Relaxed point defects in Ca2Ga2Se5 (P-3m1)

Each is one defect in a periodic cell, named by the atoms that it adds and removes. Nearby atoms may have rearranged, and its site needn't be the most stable one. Unless it was free, the lattice is the bulk crystal's, which may come from another functional.

Ga in place of one Se atom (Ca14Ga15Se34, charge -3), loosely relaxed in r2SCAN+rVV10:
63
Lattice="8.0301 6.9542 0 -2.0075 10.4314 0 0 0 16.6501" pbc="T T T"
Se 4.008 13.905 0.063
Ca 1.987 5.771 1.778
Ca 6.022 5.852 1.813
Ca -0.021 9.295 1.779
Ca 4.04 9.265 1.78
Ca 1.943 12.723 1.816
Ca 6.068 12.712 1.819
Ca -0.009 2.316 1.898
Se 4.021 4.637 3.385
Se 2.003 8.114 3.351
Se 3.998 11.594 3.378
Se 6.01 15.055 3.384
Se 0.034 4.653 3.548
Se 5.991 8.124 3.549
Se -0.016 11.553 3.543
Ga 4.063 4.599 5.716
Ga 2.026 8.113 5.676
Ga 4.017 11.606 5.71
Ga 6.002 15.026 5.717
Ga -0.163 11.611 5.949
Ga 0.084 4.468 5.954
Ga 6.148 8.207 5.957
Se 6.012 5.711 6.708
Se 2.154 5.875 6.699
Se -0.003 9.115 6.701
Se 3.896 9.343 6.712
Se 2.045 12.736 6.69
Se 5.971 12.781 6.697
Ga -0.005 2.32 7.253
Se 0.007 5.025 9.822
Se 5.677 7.954 9.845
Se 0.333 11.422 9.847
Se 3.959 4.559 9.96
Se 1.961 8.116 9.96
Se 4.123 11.618 9.969
Se 5.974 15.183 9.971
Ga -0.01 2.334 10.051
Ga 1.996 5.838 10.967
Ga 5.894 5.793 10.961
Ga 0.006 9.285 10.97
Ga 3.946 9.273 10.951
Ga 2.08 12.697 10.969
Ga 6.059 12.866 10.96
Se -0.012 2.313 12.683
Se 2.046 5.807 13.283
Se 6.004 5.763 13.278
Se -0.018 9.226 13.286
Se 3.968 9.307 13.272
Se 2.031 12.759 13.287
Se 6 12.774 13.279
Ca -0.001 4.515 14.72
Ca 6.107 8.179 14.719
Ca -0.114 11.641 14.724
Ca 1.999 8.115 14.939
Ca 4.015 4.633 14.955
Ca 4.008 11.599 14.951
Ca 6.006 15.063 14.951
Se 1.962 3.448 16.627
Se -0.008 6.903 16.631
Se 4.051 6.98 16.63
Se 8.016 7 16.625
Se 6.056 10.413 16.628
Se 1.959 10.456 16.632

Ga in place of one Se atom (Ca14Ga15Se34, charge +2, atomic moments summing to 0.5 μB), relaxed in r2SCAN+rVV10:
63
Lattice="8.0301 6.9542 0 -2.0075 10.4314 0 0 0 16.6501" pbc="T T T"
Se 2.019 3.533 0.018
Se 3.954 6.969 0.038
Se 2.06 10.431 0.034
Se 6.02 10.483 0.008
Ca 0 2.344 1.82
Ca 1.977 5.824 1.848
Ca 6.005 5.799 1.81
Ca 0.01 9.287 1.82
Ca 2.027 12.781 1.823
Ca 6.012 12.791 1.798
Ca 4.027 9.292 1.858
Se -0.034 4.653 3.434
Se 4 4.665 3.431
Se 2.005 8.141 3.447
Se 6.04 8.111 3.429
Se 0.007 11.614 3.417
Se 4.026 11.625 3.434
Se 6.019 15.096 3.419
Ga -0.002 4.623 5.737
Ga 4.016 4.628 5.733
Ga 2.013 8.094 5.748
Ga 6.027 8.094 5.733
Ga 0.01 11.581 5.721
Ga 4.028 11.584 5.735
Ga 6.03 15.046 5.723
Se -0.001 2.306 6.74
Se 6.019 5.778 6.741
Se -0.01 9.262 6.736
Se 4.012 9.269 6.738
Se 2.007 12.747 6.732
Se 1.994 5.781 6.755
Se 6.022 12.744 6.758
Se 5.924 8.045 9.724
Se 0.126 11.515 9.733
Se 6.031 14.976 9.833
Se 4.007 4.561 9.885
Se 2.021 8.019 9.897
Se 4.032 11.534 9.903
Se 0.013 4.49 9.972
Ga 6.002 5.76 10.721
Ga 0.015 9.229 10.721
Ga 0.002 2.093 10.774
Ga 2.004 5.707 10.932
Ga 4.011 9.212 10.897
Ga 2.023 12.679 10.905
Ga 6.023 12.666 10.921
Ga 0.016 0.802 12.916
Se 6.178 6.024 13.093
Se -0.139 9.499 13.096
Se 1.97 5.812 13.242
Se 4.089 9.263 13.216
Se 6.074 12.728 13.232
Se 1.882 12.826 13.219
Ca 4.029 4.707 14.906
Ca 1.989 8.168 14.888
Ca 3.994 11.63 14.855
Ca 6.023 15.045 14.919
Ca 0.009 4.665 14.976
Ca 5.908 8.157 15.122
Ca 0.112 11.635 15.133
Se -0.002 0.011 16.624
Se 0.003 6.989 16.634
Se 4.004 13.939 16.617

Ga in place of one Se atom (Ca14Ga15Se34, charge +4, atomic moments summing to 0.6 μB), relaxed in r2SCAN+rVV10:
63
Lattice="8.0301 6.9542 0 -2.0075 10.4314 0 0 0 16.6501" pbc="T T T"
Se 1.967 3.388 0.079
Se -0.066 7.042 0.079
Se 4.112 6.968 0.082
Se 1.912 10.423 0.061
Se 6.085 10.355 0.064
Se 4.048 14 0.064
Ca 2.001 5.801 1.87
Ca 4.049 9.3 1.881
Ca 2.007 12.71 1.882
Ca 5.983 12.769 1.884
Ca 0.01 2.507 2.102
Ca 5.85 5.707 2.105
Ca 0.15 9.176 2.101
Se 6.047 8.118 3.488
Se -0.01 11.569 3.494
Se 4.012 11.596 3.501
Se 6.003 15.087 3.496
Se 3.849 4.525 3.559
Se -0.024 4.828 3.562
Se 2.18 8.046 3.555
Ga 6.027 8.096 5.809
Ga 0.01 11.577 5.814
Ga 4.019 11.579 5.809
Ga 6.028 15.057 5.817
Ga 0.01 4.648 5.866
Ga 3.994 4.61 5.864
Ga 2.033 8.092 5.86
Se -0.003 2.311 6.807
Se 6.008 5.784 6.812
Se -0.001 9.261 6.814
Se 4.034 9.27 6.821
Se 1.997 12.72 6.829
Se 6.003 12.758 6.822
Se 2.004 5.795 6.88
Se 3.959 4.627 9.879
Se 0.025 4.684 9.898
Se 2.055 8.074 9.884
Se 5.987 8.15 9.887
Se 0.061 11.6 9.888
Se 4.018 11.593 9.87
Se 6.014 15.024 9.885
Ga 0.009 2.369 10.732
Ga 5.957 5.776 10.722
Ga 0.049 9.234 10.727
Ga 3.978 9.32 10.915
Ga 5.995 12.713 10.913
Ga 2.054 12.761 10.914
Ga 2.007 5.799 10.992
Ga -0.002 0.006 12.514
Se 0.011 2.323 13.191
Se 6.016 5.82 13.184
Se -0.011 9.265 13.189
Se 3.756 9.35 13.223
Se 6.083 12.496 13.22
Se 2.217 12.938 13.22
Se 2.011 5.798 13.306
Ca 5.767 8.281 14.791
Ca 0.275 11.738 14.783
Ca 6.001 14.769 14.789
Ca 4.019 11.59 15.01
Ca 0.04 4.656 15.055
Ca 3.981 4.667 15.058
Ca 1.998 8.074 15.057

Ga in place of one Ca atom (Ca13Ga15Se35, charge -1), relaxed in r2SCAN+rVV10:
63
Lattice="8.0301 6.9542 0 -2.0075 10.4314 0 0 0 16.6501" pbc="T T T"
Ca 1.996 5.732 1.666
Ca 6.102 5.87 1.736
Ca -0.034 9.269 1.655
Ca 4.123 9.256 1.742
Ca 5.999 12.673 1.665
Ca 1.953 12.784 1.669
Se 4.021 4.67 3.343
Se 1.982 8.101 3.324
Se -0.018 4.521 3.414
Se -0.042 11.564 3.425
Se 3.949 11.595 3.359
Se 6.056 14.982 3.353
Se 5.902 8.023 3.711
Ga -0.118 2.184 3.928
Ga 4.063 4.677 5.649
Ga 1.903 8.261 5.627
Ga 4.034 11.643 5.668
Ga 5.928 15.038 5.661
Ga 0.17 4.834 5.772
Ga 0.29 11.553 5.801
Se 0.319 2.449 6.495
Ga 5.817 8.172 6.46
Se 2.111 5.972 6.684
Se -0.143 9.229 6.694
Se 6.1 12.707 6.688
Se 2.128 12.866 6.71
Se 6.003 5.426 6.859
Se 3.458 9.609 6.859
Se 0.01 4.631 9.875
Se 4.002 4.634 9.903
Se 2.01 8.103 9.905
Se 6.031 8.112 9.895
Se 0.011 11.586 9.863
Se 4.034 11.603 9.907
Se 6.045 15.067 9.896
Ga 0.008 2.328 10.911
Ga 1.997 5.796 10.937
Ga 6.018 5.782 10.915
Ga 0.003 9.28 10.927
Ga 4.003 9.284 10.92
Ga 1.997 12.75 10.922
Ga 6.03 12.756 10.928
Se 0.019 2.291 13.203
Se 1.993 5.781 13.23
Se 6.02 5.792 13.208
Se 0.026 9.276 13.223
Se 4.04 9.253 13.215
Se 2.016 12.727 13.216
Se 6.045 12.737 13.222
Ca 0 4.582 14.901
Ca 4.013 4.622 14.871
Ca 2.027 8.104 14.872
Ca 6.057 8.11 14.906
Ca 0 11.591 14.913
Ca 4.036 11.576 14.881
Ca 6.026 15.075 14.863
Se 2.015 3.471 16.59
Se 0 6.932 16.614
Se 4.027 6.947 16.638
Se -1.992 10.424 16.599
Se 2.033 10.412 16.645
Se 6.028 10.412 16.604
Se 4.019 13.921 16.629
